Relaxed structures: amorphous Zr0.9Be0.1O1.9 on 4H-SiC

The learned potential PET-MAD made the insulator by melting and quenching. DFT then relaxed each cell, the stacks only partly.

A periodic stack with two interfaces, and hydrogen caps where the channel is cut (Be3C120H24O73Si120Zr29), relaxed in r2SCAN:
369
Lattice="9.2284 5.328 0 -9.2284 5.328 0 0 0 43.6892" pbc="T T T"
Si -1.526 2.654 0.009
Si -4.624 7.984 0.003
Si 1.531 8 0.006
Si 0.02 0.048 0.067
Si 1.551 2.68 0.065
Si 4.604 7.974 0.07
C -7.678 4.446 0.617
C -4.612 4.443 0.632
C -1.541 4.43 0.636
C 4.598 4.441 0.605
C 1.531 4.457 0.629
C 7.703 4.45 0.617
C -6.144 7.094 0.632
C -3.058 7.092 0.56
C -0.007 7.103 0.583
C 3.054 7.108 0.646
C 6.159 7.08 0.6
C 0.007 1.798 0.667
Si -0.001 1.781 2.535
Si -7.683 4.439 2.514
Si -4.613 4.444 2.515
Si -1.539 4.438 2.513
Si 1.536 4.445 2.513
Si 4.609 4.441 2.5
Si 7.691 4.44 2.51
Si -6.148 7.099 2.517
Si -3.068 7.098 2.49
Si -0.003 7.103 2.499
Si 3.068 7.103 2.524
Si 6.156 7.096 2.505
C -1.538 0.888 3.142
C 1.538 0.888 3.142
C -6.152 3.552 3.142
C -3.076 3.552 3.142
C 0 3.552 3.142
C 3.076 3.552 3.142
C 6.152 3.552 3.142
C -4.614 6.216 3.142
C -1.538 6.216 3.142
C 1.538 6.216 3.142
C 4.614 6.216 3.142
C 0 8.88 3.142
Si -1.538 0.888 5.036
Si 1.538 0.888 5.036
Si -6.152 3.552 5.036
Si -3.076 3.552 5.036
Si 0 3.552 5.036
Si 3.076 3.552 5.036
Si 6.152 3.552 5.036
Si -4.614 6.216 5.036
Si -1.538 6.216 5.036
Si 1.538 6.216 5.036
Si 4.614 6.216 5.036
Si 0 8.88 5.036
C -3.076 1.776 5.666
C 0 1.776 5.666
C 3.076 1.776 5.666
C -7.69 4.44 5.666
C -4.614 4.44 5.666
C -1.538 4.44 5.666
C 1.538 4.44 5.666
C 4.614 4.44 5.666
C 7.69 4.44 5.666
C -3.076 7.104 5.666
C 0 7.104 5.666
C 3.076 7.104 5.666
Si -3.076 1.776 7.554
Si 0 1.776 7.554
Si 3.076 1.776 7.554
Si -7.69 4.44 7.554
Si -4.614 4.44 7.554
Si -1.538 4.44 7.554
Si 1.538 4.44 7.554
Si 4.614 4.44 7.554
Si 7.69 4.44 7.554
Si -3.076 7.104 7.554
Si 0 7.104 7.554
Si 3.076 7.104 7.554
C 0 0 8.178
C -4.614 2.664 8.178
C -1.538 2.664 8.178
C 1.538 2.664 8.178
C 4.614 2.664 8.178
C -6.152 5.328 8.178
C -3.076 5.328 8.178
C 0 5.328 8.178
C 3.076 5.328 8.178
C 6.152 5.328 8.178
C -1.538 7.992 8.178
C 1.538 7.992 8.178
Si 0 0 10.071
Si -4.614 2.664 10.071
Si -1.538 2.664 10.071
Si 1.538 2.664 10.071
Si 4.614 2.664 10.071
Si -6.152 5.328 10.071
Si -3.076 5.328 10.071
Si 0 5.328 10.071
Si 3.076 5.328 10.071
Si 6.152 5.328 10.071
Si -1.538 7.992 10.071
Si 1.538 7.992 10.071
C -3.076 1.776 10.702
C 0 1.776 10.702
C 3.076 1.776 10.702
C -7.69 4.44 10.702
C -4.614 4.44 10.702
C -1.538 4.44 10.702
C 1.538 4.44 10.702
C 4.614 4.44 10.702
C 7.69 4.44 10.702
C -3.076 7.104 10.702
C 0 7.104 10.702
C 3.076 7.104 10.702
H -3.076 1.776 11.772
H 0 1.776 11.772
H 3.076 1.776 11.772
H -7.69 4.44 11.772
H -4.614 4.44 11.772
H -1.538 4.44 11.772
H 1.538 4.44 11.772
H 4.614 4.44 11.772
H 7.69 4.44 11.772
H -3.076 7.104 11.772
H 0 7.104 11.772
H 3.076 7.104 11.772
H -3.076 1.776 15.632
H 0 1.776 15.632
H 3.076 1.776 15.632
H -7.69 4.44 15.632
H -4.614 4.44 15.632
H -1.538 4.44 15.632
H 1.538 4.44 15.632
H 4.614 4.44 15.632
H 7.69 4.44 15.632
H -3.076 7.104 15.632
H 0 7.104 15.632
H 3.076 7.104 15.632
C -3.076 1.776 16.702
C 0 1.776 16.702
C 3.076 1.776 16.702
C -7.69 4.44 16.702
C -4.614 4.44 16.702
C -1.538 4.44 16.702
C 1.538 4.44 16.702
C 4.614 4.44 16.702
C 7.69 4.44 16.702
C -3.076 7.104 16.702
C 0 7.104 16.702
C 3.076 7.104 16.702
Si 0 0 17.333
Si -4.614 2.664 17.333
Si -1.538 2.664 17.333
Si 1.538 2.664 17.333
Si 4.614 2.664 17.333
Si -6.152 5.328 17.333
Si -3.076 5.328 17.333
Si 0 5.328 17.333
Si 3.076 5.328 17.333
Si 6.152 5.328 17.333
Si -1.538 7.992 17.333
Si 1.538 7.992 17.333
C 0 0 19.227
C -4.614 2.664 19.227
C -1.538 2.664 19.227
C 1.538 2.664 19.227
C 4.614 2.664 19.227
C -6.152 5.328 19.227
C -3.076 5.328 19.227
C 0 5.328 19.227
C 3.076 5.328 19.227
C 6.152 5.328 19.227
C -1.538 7.992 19.227
C 1.538 7.992 19.227
Si -3.076 1.776 19.85
Si 0 1.776 19.85
Si 3.076 1.776 19.85
Si -7.69 4.44 19.85
Si -4.614 4.44 19.85
Si -1.538 4.44 19.85
Si 1.538 4.44 19.85
Si 4.614 4.44 19.85
Si 7.69 4.44 19.85
Si -3.076 7.104 19.85
Si 0 7.104 19.85
Si 3.076 7.104 19.85
C -3.076 1.776 21.738
C 0 1.776 21.738
C 3.076 1.776 21.738
C -7.69 4.44 21.738
C -4.614 4.44 21.738
C -1.538 4.44 21.738
C 1.538 4.44 21.738
C 4.614 4.44 21.738
C 7.69 4.44 21.738
C -3.076 7.104 21.738
C 0 7.104 21.738
C 3.076 7.104 21.738
Si -1.538 0.888 22.368
Si 1.538 0.888 22.368
Si -6.152 3.552 22.368
Si -3.076 3.552 22.368
Si 0 3.552 22.368
Si 3.076 3.552 22.368
Si 6.152 3.552 22.368
Si -4.614 6.216 22.368
Si -1.538 6.216 22.368
Si 1.538 6.216 22.368
Si 4.614 6.216 22.368
Si 0 8.88 22.368
C -1.538 0.888 24.262
C 1.538 0.888 24.262
C -6.152 3.552 24.262
C -3.076 3.552 24.262
C 0 3.552 24.262
C 3.076 3.552 24.262
C 6.152 3.552 24.262
C -4.614 6.216 24.262
C -1.538 6.216 24.262
C 1.538 6.216 24.262
C 4.614 6.216 24.262
C 0 8.88 24.262
Si -3.083 1.78 24.895
Si 0.004 1.78 24.89
Si -7.687 4.441 24.894
Si -4.613 4.435 24.905
Si -1.54 4.439 24.918
Si 1.542 4.439 24.902
Si 4.611 4.441 24.886
Si -6.155 7.101 24.895
Si -3.075 7.102 24.885
Si -0.004 7.095 24.874
Si 3.078 7.097 24.886
Si -1.533 9.768 24.887
C -0.01 7.08 26.739
C 0.012 1.787 26.769
C -7.68 4.436 26.799
C -4.612 4.428 26.8
C -1.542 4.432 26.836
C 1.554 4.436 26.809
C 4.612 4.44 26.787
C -6.156 7.1 26.791
C -3.074 7.105 26.76
C 3.074 7.09 26.773
C 6.13 7.106 26.783
C -1.523 9.769 26.78
Si 1.518 7.962 27.33
Si 0.015 0.021 27.388
Si -1.546 2.636 27.418
Si 1.539 2.659 27.436
Si -6.13 5.325 27.422
Si -3.086 5.338 27.442
Si 0.004 5.32 27.428
Si 3.086 5.334 27.423
Si 6.162 5.328 27.35
Si -4.607 7.98 27.362
Si -1.53 7.973 27.373
Si 4.589 7.986 27.447
O 0.058 0.113 29.037
O -1.569 2.424 29.021
O 4.621 2.683 29.018
O 6.157 5.292 29.002
O -3.207 5.475 29.044
O 1.468 7.846 28.961
O -1.442 7.917 28.999
O 1.546 2.714 29.108
O 0.143 5.308 29.066
O -6.099 5.415 29.076
O 4.394 7.929 29.085
O 3.138 5.326 29.15
Zr 4.81 4.269 30.332
Zr 1.42 4.372 30.322
Zr -1.647 0.952 30.366
Zr -0.093 7.938 30.438
Zr -4.406 6.25 30.472
Zr 2.998 7.576 30.48
Zr -7.628 5.713 30.554
O 1.763 9.088 31.105
O -0.928 9.632 31.11
O 1.328 6.396 31.252
O -6.181 6.658 31.376
O 6.07 5.3 31.519
O -3.685 8.014 31.484
O 0.081 1.333 31.555
O 3.213 4.236 31.6
O -2.178 2.492 31.678
O -4.065 4.748 31.681
O 0.285 4.043 31.927
O -1.036 7.254 32.181
O 3.999 7.363 32.168
Zr -2.2 9.078 32.594
Zr -3.737 3.155 32.738
Zr -0.617 2.547 33.086
Zr 0.222 5.825 33.081
Zr 3.677 3.779 33.684
O 5.545 4.428 33.944
O -1.075 4.506 34.045
O 1.953 5.028 33.971
O -0.983 9.897 33.986
O -2.388 2.094 34.267
O 0.829 2.025 34.371
O -7.037 4.56 34.42
O -5.465 7.261 34.393
O -3.898 4.334 34.456
O 0.268 7.2 34.629
Zr 0.443 9.227 35.063
Zr -5.459 5.424 35.206
Be 2.335 5.424 35.403
O 3.793 4.922 35.585
Zr 5.782 5.99 35.721
Zr -2.235 4.186 35.789
Be 0.203 6.715 36.148
Zr 1.012 1.881 36.271
O 1.43 5.82 36.548
O -3.039 2.569 36.659
O -0.509 3.22 36.708
O -8.8 5.288 36.662
O -1.087 5.879 36.838
O -3.883 5.096 36.891
O -6.456 6.095 36.937
O 3.058 8.725 36.851
O 6.798 4.959 36.951
O 0.119 8.165 36.956
O 4.756 2.832 37.153
O 2.027 3.351 37.214
O 4.493 6.359 37.389
Zr 3.76 4.451 37.785
Zr 0.498 4.551 37.925
Zr -4.527 3.021 37.983
Zr 1.673 9.576 37.984
Zr -4.708 6.574 38.234
Be 6.666 4.662 38.441
Zr -1.108 7.3 38.478
O -5.599 4.741 39.085
O 2.239 5.168 39.118
O 5.31 4.577 39.219
O -2.979 7.096 39.308
O -0.512 5.674 39.406
O 0.89 7.998 39.41
O -1.485 9.265 39.404
O 3.268 2.287 39.499
O 0.167 3.116 39.606
O -3.088 3.804 39.609
O -8.227 5.372 39.624
O 3.729 7.665 39.749
Zr 1.576 1.872 40.407
Zr 2.305 6.575 40.535
Zr 5.915 3.501 40.83
Zr -1.34 4.169 40.766
Zr -4.71 4.143 40.908
Zr 0.073 9.265 40.873
O -3.066 5.07 41.988
O 6.144 5.089 42.019
O -6.064 5.305 41.999
O -0.125 5.268 42.026
O 2.964 5.487 42.044
O 1.429 8.042 42.004
O -1.484 8.195 41.951
O 0.126 0.137 42.113
O -1.458 2.695 42.065
O 1.612 2.692 42.137
O -4.559 7.966 42.055
O 4.508 7.959 42.143
Si 6.147 5.302 43.646
Si -6.139 5.333 43.656
Si -3.066 5.284 43.658
Si -0.018 5.309 43.66
Si 3.056 5.344 43.673
Si -1.524 8.016 43.65

A periodic stack with two interfaces, and hydrogen caps where the channel is cut (Be3C120H24O73Si120Zr29), relaxed in r2SCAN:
369
Lattice="9.2284 5.328 0 -9.2284 5.328 0 0 0 43.7952" pbc="T T T"
Si -4.59 2.669 0.01
Si -1.54 2.658 0.03
Si -6.145 5.314 0.024
Si -3.058 5.329 0.022
Si 1.561 7.965 0.031
Si 0.036 0.031 0.065
C 0.023 1.804 0.631
C 3.07 1.783 0.602
C -4.601 4.441 0.64
C -1.534 4.437 0.636
C 4.628 4.442 0.594
C 1.558 4.463 0.585
C 7.708 4.465 0.623
C -3.051 7.132 0.582
C -0.003 7.096 0.593
C 3.1 7.096 0.617
C 6.163 7.093 0.626
C 1.555 9.755 0.651
Si 0.007 1.783 2.519
Si 3.072 1.779 2.506
Si -7.685 4.436 2.526
Si -4.612 4.437 2.518
Si -1.538 4.439 2.516
Si 1.544 4.445 2.494
Si 4.616 4.44 2.499
Si 7.69 4.443 2.513
Si -3.069 7.112 2.498
Si -0.005 7.099 2.5
Si 3.08 7.098 2.51
Si 6.154 7.099 2.514
C -1.538 0.888 3.142
C 1.538 0.888 3.142
C -6.152 3.552 3.142
C -3.076 3.552 3.142
C 0 3.552 3.142
C 3.076 3.552 3.142
C 6.152 3.552 3.142
C -4.614 6.216 3.142
C -1.538 6.216 3.142
C 1.538 6.216 3.142
C 4.614 6.216 3.142
C 0 8.88 3.142
Si -1.538 0.888 5.036
Si 1.538 0.888 5.036
Si -6.152 3.552 5.036
Si -3.076 3.552 5.036
Si 0 3.552 5.036
Si 3.076 3.552 5.036
Si 6.152 3.552 5.036
Si -4.614 6.216 5.036
Si -1.538 6.216 5.036
Si 1.538 6.216 5.036
Si 4.614 6.216 5.036
Si 0 8.88 5.036
C -3.076 1.776 5.666
C 0 1.776 5.666
C 3.076 1.776 5.666
C -7.69 4.44 5.666
C -4.614 4.44 5.666
C -1.538 4.44 5.666
C 1.538 4.44 5.666
C 4.614 4.44 5.666
C 7.69 4.44 5.666
C -3.076 7.104 5.666
C 0 7.104 5.666
C 3.076 7.104 5.666
Si -3.076 1.776 7.554
Si 0 1.776 7.554
Si 3.076 1.776 7.554
Si -7.69 4.44 7.554
Si -4.614 4.44 7.554
Si -1.538 4.44 7.554
Si 1.538 4.44 7.554
Si 4.614 4.44 7.554
Si 7.69 4.44 7.554
Si -3.076 7.104 7.554
Si 0 7.104 7.554
Si 3.076 7.104 7.554
C 0 0 8.178
C -4.614 2.664 8.178
C -1.538 2.664 8.178
C 1.538 2.664 8.178
C 4.614 2.664 8.178
C -6.152 5.328 8.178
C -3.076 5.328 8.178
C 0 5.328 8.178
C 3.076 5.328 8.178
C 6.152 5.328 8.178
C -1.538 7.992 8.178
C 1.538 7.992 8.178
Si 0 0 10.071
Si -4.614 2.664 10.071
Si -1.538 2.664 10.071
Si 1.538 2.664 10.071
Si 4.614 2.664 10.071
Si -6.152 5.328 10.071
Si -3.076 5.328 10.071
Si 0 5.328 10.071
Si 3.076 5.328 10.071
Si 6.152 5.328 10.071
Si -1.538 7.992 10.071
Si 1.538 7.992 10.071
C -3.076 1.776 10.702
C 0 1.776 10.702
C 3.076 1.776 10.702
C -7.69 4.44 10.702
C -4.614 4.44 10.702
C -1.538 4.44 10.702
C 1.538 4.44 10.702
C 4.614 4.44 10.702
C 7.69 4.44 10.702
C -3.076 7.104 10.702
C 0 7.104 10.702
C 3.076 7.104 10.702
H -3.076 1.776 11.772
H 0 1.776 11.772
H 3.076 1.776 11.772
H -7.69 4.44 11.772
H -4.614 4.44 11.772
H -1.538 4.44 11.772
H 1.538 4.44 11.772
H 4.614 4.44 11.772
H 7.69 4.44 11.772
H -3.076 7.104 11.772
H 0 7.104 11.772
H 3.076 7.104 11.772
H -3.076 1.776 15.632
H 0 1.776 15.632
H 3.076 1.776 15.632
H -7.69 4.44 15.632
H -4.614 4.44 15.632
H -1.538 4.44 15.632
H 1.538 4.44 15.632
H 4.614 4.44 15.632
H 7.69 4.44 15.632
H -3.076 7.104 15.632
H 0 7.104 15.632
H 3.076 7.104 15.632
C -3.076 1.776 16.702
C 0 1.776 16.702
C 3.076 1.776 16.702
C -7.69 4.44 16.702
C -4.614 4.44 16.702
C -1.538 4.44 16.702
C 1.538 4.44 16.702
C 4.614 4.44 16.702
C 7.69 4.44 16.702
C -3.076 7.104 16.702
C 0 7.104 16.702
C 3.076 7.104 16.702
Si 0 0 17.333
Si -4.614 2.664 17.333
Si -1.538 2.664 17.333
Si 1.538 2.664 17.333
Si 4.614 2.664 17.333
Si -6.152 5.328 17.333
Si -3.076 5.328 17.333
Si 0 5.328 17.333
Si 3.076 5.328 17.333
Si 6.152 5.328 17.333
Si -1.538 7.992 17.333
Si 1.538 7.992 17.333
C 0 0 19.227
C -4.614 2.664 19.227
C -1.538 2.664 19.227
C 1.538 2.664 19.227
C 4.614 2.664 19.227
C -6.152 5.328 19.227
C -3.076 5.328 19.227
C 0 5.328 19.227
C 3.076 5.328 19.227
C 6.152 5.328 19.227
C -1.538 7.992 19.227
C 1.538 7.992 19.227
Si -3.076 1.776 19.85
Si 0 1.776 19.85
Si 3.076 1.776 19.85
Si -7.69 4.44 19.85
Si -4.614 4.44 19.85
Si -1.538 4.44 19.85
Si 1.538 4.44 19.85
Si 4.614 4.44 19.85
Si 7.69 4.44 19.85
Si -3.076 7.104 19.85
Si 0 7.104 19.85
Si 3.076 7.104 19.85
C -3.076 1.776 21.738
C 0 1.776 21.738
C 3.076 1.776 21.738
C -7.69 4.44 21.738
C -4.614 4.44 21.738
C -1.538 4.44 21.738
C 1.538 4.44 21.738
C 4.614 4.44 21.738
C 7.69 4.44 21.738
C -3.076 7.104 21.738
C 0 7.104 21.738
C 3.076 7.104 21.738
Si -1.538 0.888 22.369
Si 1.538 0.888 22.369
Si -6.152 3.552 22.369
Si -3.076 3.552 22.369
Si 0 3.552 22.369
Si 3.076 3.552 22.369
Si 6.152 3.552 22.369
Si -4.614 6.216 22.369
Si -1.538 6.216 22.369
Si 1.538 6.216 22.369
Si 4.614 6.216 22.369
Si 0 8.88 22.369
C -1.538 0.888 24.262
C 1.538 0.888 24.262
C -6.152 3.552 24.262
C -3.076 3.552 24.262
C 0 3.552 24.262
C 3.076 3.552 24.262
C 6.152 3.552 24.262
C -4.614 6.216 24.262
C -1.538 6.216 24.262
C 1.538 6.216 24.262
C 4.614 6.216 24.262
C 0 8.88 24.262
Si -3.079 1.777 24.882
Si 0.001 1.771 24.896
Si -4.612 4.437 24.895
Si -1.542 4.441 24.898
Si 1.532 4.434 24.888
Si 4.607 4.44 24.896
Si 7.686 4.437 24.901
Si -6.149 7.096 24.883
Si -3.078 7.111 24.9
Si -0.007 7.111 24.905
Si 3.073 7.097 24.91
Si 1.532 9.761 24.893
C -0.001 1.754 26.797
C -4.615 4.426 26.797
C -1.56 4.445 26.794
C 1.504 4.416 26.762
C 4.58 4.441 26.788
C 7.662 4.44 26.794
C -6.149 7.071 26.765
C -3.095 7.123 26.8
C -0.03 7.115 26.807
C 3.061 7.083 26.832
C 6.145 7.106 26.757
C 1.515 9.744 26.779
Si 1.543 2.632 27.372
Si -1.534 2.663 27.38
Si 4.585 2.674 27.401
Si -6.172 5.286 27.374
Si -3.088 5.349 27.425
Si -0.021 5.326 27.399
Si 3.022 5.288 27.442
Si 6.115 5.335 27.398
Si 1.512 7.972 27.436
Si 4.621 7.974 27.394
Si -0.023 10.629 27.424
Si -1.571 8.01 27.455
O -1.55 2.61 29.007
O 1.778 2.571 29.006
O -6.227 5.129 29.026
O 0.002 5.41 29.013
O -3.131 5.546 29.048
O 6.063 5.462 29.021
O -4.576 2.648 29.084
O 4.453 2.755 29.078
O 2.868 5.077 29.069
O 1.539 7.93 29.103
O -1.671 8.095 29.133
O -0.029 10.527 29.06
Be 3.06 3.623 29.609
Zr -2.796 1.717 30.205
Zr 3.122 8.663 30.322
Zr -3.369 6.96 30.397
Zr -6.885 6.541 30.526
Zr 0.999 5.883 30.631
Zr -0.633 9.301 30.568
O 2.731 3.305 31.131
O -7.724 4.471 31.113
O 2.771 6.827 31.098
O -5.058 6.253 31.153
O 7.612 5.755 31.286
O -2.903 3.498 31.372
O 0.034 4.251 31.545
O -0.079 7.39 31.472
O -2.564 8.651 31.678
O -2.298 6.123 31.962
O 5.311 6.737 32.167
O -5.499 3.457 32.344
O 1.531 1.299 32.403
Be -3.929 3.042 32.507
Zr -1.653 4.311 32.677
Zr 1.58 3.391 32.783
Zr 6.447 5.085 32.892
O 1.737 5.442 32.91
O -0.461 9.435 32.933
Zr 3.256 6.707 33.101
Zr -7.77 4.527 33.188
Zr -1.492 7.524 33.264
O 4.459 4.967 33.546
O -0.264 3.092 33.859
O -3.205 3.389 33.914
O 1.884 8.06 34.073
O -2.884 8.706 34.347
O -1.794 5.638 34.381
O 2.631 3.051 34.559
O 7.394 5.834 34.556
O -8.049 5.73 34.871
O -4.86 5.553 35.174
Zr -0.431 1.73 35.269
O -0.561 7.956 35.278
Zr 4.009 4.429 35.402
O 2.965 6.088 35.37
Zr -3.174 4.594 35.548
Zr -6.387 6.664 35.781
Zr 1.215 7.075 35.876
Zr -1.87 9.337 36.055
O 5.549 5.305 36.486
O -1.585 2.992 36.574
O 3.999 2.779 36.761
O 0.587 5.363 36.807
O 0.975 2.193 36.858
O -4.262 3.111 37.029
O 8.254 5.645 37.06
O 1.78 8.325 37.209
O -2.909 5.601 37.391
O -6.543 5.616 37.507
Zr 6.265 6.922 37.463
O -2.602 8.405 37.577
Zr 0.177 3.835 37.898
Zr -4.031 7.161 38.16
Zr -5.89 3.674 38.305
Zr 0.683 0.49 38.371
Be -2.777 4.786 38.734
O -1.412 4.248 39.234
O -4.249 4.856 39.344
O 0.092 1.974 39.404
O 6.158 6.759 39.366
O 3.421 7.462 39.517
O 1.395 4.183 39.57
O -7.439 4.554 39.607
O -5.666 7.289 39.663
O -0.914 9.657 39.709
O 4.705 4.505 39.976
O -3.091 7.283 39.974
Zr -2.619 9.138 40.624
Zr 3.002 3.594 40.696
Zr 4.647 6.54 40.763
Zr -0.323 3.577 40.945
Zr -4.595 5.993 41.036
Zr 0.585 9.235 41.078
O 1.519 2.836 42.073
O -0.077 5.152 42.125
O 3.227 5.308 42.064
O 6.148 5.293 42.098
O -4.692 7.945 42.115
O -1.393 8.278 42.092
O -1.486 2.644 42.187
O -6.089 5.326 42.177
O -9.074 5.387 42.227
O -3.122 5.372 42.189
O 1.536 7.937 42.196
O 4.686 7.913 42.178
Si 3.104 5.34 43.736
Si 1.543 2.692 43.757
Si 4.612 2.667 43.788
Si -0.009 5.316 43.758
Si 6.173 5.332 43.763
Si -1.499 8.038 43.752
